Relaxed surfaces of Cd5Pd3Au3Hg2 (C2/m)

Miller indices refer to the conventional cell with roughly a = 6.3 Å, b = 6.3 Å, c = 24.1 Å, beta = 93.8°. A slab's termination, or an adsorbate's site, needn't be the most stable one. Unless it was free, the lattice is the bulk crystal's, which may come from another functional.

A (001) slab (6 Au, 10 Cd, 4 Hg and 6 Pd atoms), relaxed in RPBE:
26
Lattice="4.4832 0 0 -0.0523 4.4829 0 0 0 37.497" pbc="T T F"
Hg 4.456 2.241 7.075
Hg 2.189 4.482 7.075
Au 2.215 2.241 9.239
Pd 4.43 4.482 9.26
Cd 4.457 2.241 11.12
Cd 2.189 4.482 11.12
Au 0 0 13.081
Au 2.215 2.241 13.166
Cd 2.241 0 15.132
Cd -0.026 2.241 15.132
Pd 0 0 16.937
Pd 2.215 2.241 16.942
Cd 2.242 0 18.749
Cd -0.026 2.241 18.749
Pd 0 0 20.56
Pd 2.216 2.242 20.555
Cd 2.242 0 22.365
Cd -0.026 2.242 22.365
Au 2.216 2.242 24.331
Au 0 0 24.416
Cd 2.242 0 26.377
Cd -0.026 2.242 26.377
Pd 0.001 0.001 28.237
Au 2.216 2.242 28.258
Hg 2.242 0.001 30.422
Hg -0.025 2.242 30.422

A (001) slab with O2H added as an adsorbate (12 Au, 20 Cd, 1 H, 8 Hg, 2 O and 12 Pd atoms), relaxed in RPBE with the first 44 atoms held:
55
Lattice="4.4309 4.4829 0 -4.5355 4.4829 0 0 0 37.497" pbc="T T F"
Hg -0.027 2.241 5.825
Hg -2.295 4.482 5.825
Hg 2.189 4.482 5.825
Hg -0.079 6.724 5.825
Au 2.215 2.241 7.989
Pd -0.053 4.482 8.01
Pd 4.43 4.482 8.01
Au 2.163 6.724 7.989
Cd -0.027 2.241 9.87
Cd -2.294 4.482 9.87
Cd 2.189 4.482 9.87
Cd -0.079 6.724 9.87
Au 0 0 11.831
Au -0.053 4.483 11.831
Au -2.268 2.241 11.916
Au 2.215 2.241 11.916
Cd -0.026 2.241 13.882
Cd -2.294 4.483 13.882
Cd 2.189 4.483 13.882
Cd -0.079 6.724 13.882
Pd 0 0 15.687
Pd -2.268 2.241 15.692
Pd 2.215 2.241 15.692
Pd -0.052 4.483 15.687
Cd -0.026 2.241 17.499
Cd -2.294 4.483 17.499
Cd 2.189 4.483 17.499
Cd -0.078 6.724 17.499
Pd 0 0 19.31
Pd -2.268 2.242 19.305
Pd 2.216 2.242 19.305
Pd -0.052 4.483 19.31
Cd -0.026 2.242 21.115
Cd -2.294 4.483 21.115
Cd 2.189 4.483 21.115
Cd -0.078 6.725 21.115
Au -2.267 2.242 23.081
Au 2.216 2.242 23.081
Au 0 0 23.166
Au -0.052 4.483 23.166
Cd -0.026 2.242 25.127
Cd -2.293 4.483 25.127
Cd 2.19 4.483 25.127
Cd -0.078 6.725 25.127
Au -2.227 2.309 27.018
Pd -0.059 4.533 26.974
Au -2.357 6.655 26.997
Pd -0.095 8.932 26.97
Hg 2.196 4.449 28.914
Hg -0.119 6.675 28.941
Hg -1.374 3.854 29.426
Hg 0.631 1.441 29.517
O 1.105 7.589 30.782
O 1.39 6.663 31.886
H 0.883 7.097 32.599
